Relaxed surfaces of Ge3As3V8C10Ta6 (Pm)

Miller indices refer to the conventional cell with roughly a = 5.3 Å, b = 3.1 Å, c = 22.3 Å, beta = 94.6°. A slab's termination, or an adsorbate's site, needn't be the most stable one. Unless it was free, the lattice is the bulk crystal's, which may come from another functional.

A (111) slab (15 As, 50 C, 15 Ge, 30 Ta and 40 V atoms, net moment 14.5 μB), relaxed in r2SCAN with the first 50 atoms held:
150
Lattice="6.2411 0 0 0.0047 21.844 0 0 0 27.9939" pbc="T T F"
C 3.122 16.2 11.924
C 6.242 16.196 11.923
Ta 3.118 6.448 12.119
Ta 6.239 6.445 12.119
C 1.556 13.461 12.377
C 4.683 13.474 12.383
V 0.031 19.766 12.538
V 3.091 19.788 12.507
C 1.552 4.992 12.787
C 4.683 4.974 12.79
As 3.109 10.519 12.796
Ge 6.24 10.515 12.801
Ta 1.555 17.36 13.03
Ta 4.679 17.377 13.035
V 1.569 8.568 13.396
V 4.662 8.573 13.381
V 3.096 3.847 13.502
V 0.02 3.857 13.529
Ta 3.12 14.579 13.482
Ta 6.238 14.573 13.48
As 1.554 21.361 13.699
Ge 4.704 21.419 13.726
V 1.571 12.176 14.002
V 4.662 12.18 13.985
Ge 4.689 1.928 14.115
As 1.552 1.981 14.114
C 3.119 7.439 14.117
C 6.231 7.464 14.116
C 3.121 18.489 14.138
C 6.232 18.476 14.13
C 4.676 15.748 14.591
C 1.556 15.753 14.592
Ta 1.552 6.001 14.787
Ta 4.674 5.998 14.787
C 6.231 13.014 15.045
C 3.118 13.027 15.052
V 1.525 19.341 15.175
V 4.706 19.319 15.207
C 3.117 4.527 15.459
C 6.227 4.545 15.455
As 1.543 10.072 15.464
Ge 4.674 10.068 15.469
Ta 3.114 16.93 15.703
Ta 6.23 16.913 15.698
V 3.097 8.126 16.049
V 0.003 8.121 16.065
Ta 4.673 14.126 16.148
V 1.531 3.4 16.17
V 4.695 3.41 16.198
Ta 1.554 14.132 16.15
As 0.036 11.442 7.199
Ge 3.075 11.436 7.425
C 1.533 5.624 7.688
C 4.642 5.71 7.694
As 4.768 0.398 7.832
Ta 1.581 18.155 7.854
Ta 4.693 18.151 7.855
V 3.111 4.736 8.256
V 6.196 4.747 8.26
V 1.525 9.535 8.265
V 4.696 9.56 8.292
Ta 0.004 15.528 8.268
Ta 3.121 15.496 8.271
Ge 0.866 0.284 8.447
As 4.63 2.747 8.407
C 3.109 8.377 8.744
V 1.535 12.983 8.747
V 4.707 12.965 8.747
C 0.011 19.29 8.718
C 3.139 19.304 8.698
Ge 1.417 2.683 8.809
C 6.229 8.36 8.763
C 1.568 16.596 9.258
C 4.692 16.595 9.256
Ta 1.55 6.905 9.395
Ta 4.658 6.908 9.394
C 3.124 13.898 9.681
C 6.24 13.917 9.685
V 1.622 20.157 9.835
V 4.676 20.192 9.788
C 3.112 5.445 10.122
C 6.224 5.431 10.129
Ge 1.557 10.986 10.187
As 4.681 10.984 10.174
Ta 3.142 17.749 10.379
Ta 0.018 17.761 10.389
V 3.135 9.043 10.8
V 6.221 9.028 10.783
Ta 1.565 15.025 10.818
Ta 4.68 15.032 10.821
V 1.584 4.28 10.881
V 4.658 4.266 10.866
As 3.174 21.782 10.904
Ge 6.238 21.84 11.036
V 3.139 12.62 11.35
V 6.227 12.622 11.337
As 3.138 2.405 11.384
Ge 6.232 2.351 11.418
C 1.549 7.877 11.437
C 4.684 7.87 11.447
C 1.566 18.915 11.453
C 4.694 18.935 11.456
As 6.22 20.908 16.425
Ge 3.203 20.98 16.444
V 3.102 11.709 16.609
V 6.242 11.704 16.62
C 1.554 6.995 16.789
C 4.668 7.005 16.784
C 1.54 18.009 16.801
C 4.675 18.005 16.805
Ge 3.115 1.466 16.898
As 6.217 1.504 16.919
C 3.109 15.283 17.247
C 6.233 15.289 17.244
Ta 3.11 5.532 17.402
Ta 6.231 5.554 17.402
C 1.551 12.577 17.714
C 4.671 12.566 17.711
V 3.096 18.887 17.802
V 6.228 18.939 17.752
C 1.554 4.149 18.121
C 4.664 4.133 18.143
Ge 3.127 9.593 18.139
As 6.22 9.578 18.204
Ta 1.546 16.361 18.431
Ta 4.67 16.368 18.436
V 1.544 7.672 18.626
V 4.682 7.655 18.628
V 0.034 3.044 18.749
V 3.067 3.039 18.811
Ta 3.112 13.794 18.97
Ta 6.229 13.796 18.968
As 4.526 20.722 19.036
V 1.542 11.327 19.239
V 4.684 11.332 19.248
Ge 1.607 1.108 19.266
Ge 1.643 20.575 19.313
C 3.122 6.562 19.427
C 3.113 17.61 19.437
C 6.217 17.618 19.425
C 6.235 6.601 19.484
C 4.668 14.844 19.778
C 1.552 14.856 19.783
Ta 1.557 5.221 19.969
Ta 4.683 5.197 19.963
C 3.11 11.951 20.085
C 6.234 12.001 20.099
V 4.668 18.608 20.153
V 1.536 18.43 20.347
As 3.127 3.656 21.3
